Relaxed crystal structures

Ba3Hf2SnO9 (P-3m1), relaxed in r2SCAN:
{"group": "P-3m1", "cell": {"a": 5.884, "c": 7.206}, "sites": [["Ba", "1a", 0, 0, 0], ["Ba", "2d", "1/3", "2/3", 0.3345], ["Sn", "1b", 0, 0, 0.5], ["Hf", "2d", "1/3", "2/3", 0.8323], ["O", "3e", 0.5, 0, 0], ["O", "6i", 0.1661, 0.8339, 0.666]]}

Ba3Hf2GeO9 (P-3m1), relaxed in r2SCAN:
{"group": "P-3m1", "cell": {"a": 5.766, "c": 7.068}, "sites": [["Ba", "1a", 0, 0, 0], ["Ba", "2d", "1/3", "2/3", 0.3348], ["Ge", "1b", 0, 0, 0.5], ["Hf", "2d", "1/3", "2/3", 0.8244], ["O", "3e", 0.5, 0, 0], ["O", "6i", 0.1592, 0.8408, 0.6576]]}

Ba2SrHf2SnO9 (P-3m1), relaxed in r2SCAN:
{"group": "P-3m1", "cell": {"a": 5.854, "c": 7.172}, "sites": [["Sr", "1a", 0, 0, 0], ["Ba", "2d", "1/3", "2/3", 0.3326], ["Sn", "1b", 0, 0, 0.5], ["Hf", "2d", "1/3", "2/3", 0.8331], ["O", "3e", 0.5, 0, 0], ["O", "6i", 0.1645, 0.8355, 0.6692]]}

Ba3HfSn2O9 (P-3m1), relaxed in r2SCAN:
{"group": "P-3m1", "cell": {"a": 5.862, "c": 7.181}, "sites": [["Ba", "1a", 0, 0, 0], ["Ba", "2d", "1/3", "2/3", 0.3302], ["Hf", "1b", 0, 0, 0.5], ["Sn", "2d", "1/3", "2/3", 0.833], ["O", "3e", 0.5, 0, 0], ["O", "6i", 0.1671, 0.8329, 0.6673]]}

KBa2Hf2SbO9 (P-3m1), relaxed in r2SCAN:
{"group": "P-3m1", "cell": {"a": 5.814, "c": 7.154}, "sites": [["K", "1a", 0, 0, 0], ["Ba", "2d", "1/3", "2/3", 0.3296], ["Sb", "1b", 0, 0, 0.5], ["Hf", "2d", "1/3", "2/3", 0.838], ["O", "3e", 0.5, 0, 0], ["O", "6i", 0.1643, 0.8357, 0.6572]]}

Ba3Hf2SnO9 (Immm), relaxed in r2SCAN:
{"group": "Immm", "cell": {"a": 5.883, "b": 17.65, "c": 8.323}, "sites": [["Hf", "2a", 0, 0, 0], ["Sn", "4g", 0, 0.3335, 0], ["Hf", "2c", 0.5, 0.5, 0], ["Hf", "4h", 0, 0.333, 0.5], ["Ba", "4j", 0.5, 0, 0.2509], ["Ba", "8l", 0, 0.1672, 0.2504], ["O", "4i", 0, 0, 0.25], ["O", "8l", 0, 0.3333, 0.2495], ["O", "8n", 0.2506, 0.0837, 0], ["O", "8n", 0.2491, 0.2506, 0], ["O", "8n", 0.2492, 0.4166, 0]]}

Ba3Hf2SnO9 (P63/mmc), relaxed in r2SCAN:
{"group": "P6_3/mmc", "cell": {"a": 5.956, "c": 14.601}, "sites": [["Ba", "2b", 0, 0, 0.25], ["Ba", "4f", "1/3", "2/3", 0.1054], ["Sn", "2a", 0, 0, 0], ["Hf", "4f", "1/3", "2/3", 0.8494], ["O", "6h", 0.5145, 0.029, 0.25], ["O", "12k", 0.8371, 0.6742, 0.0815]]}
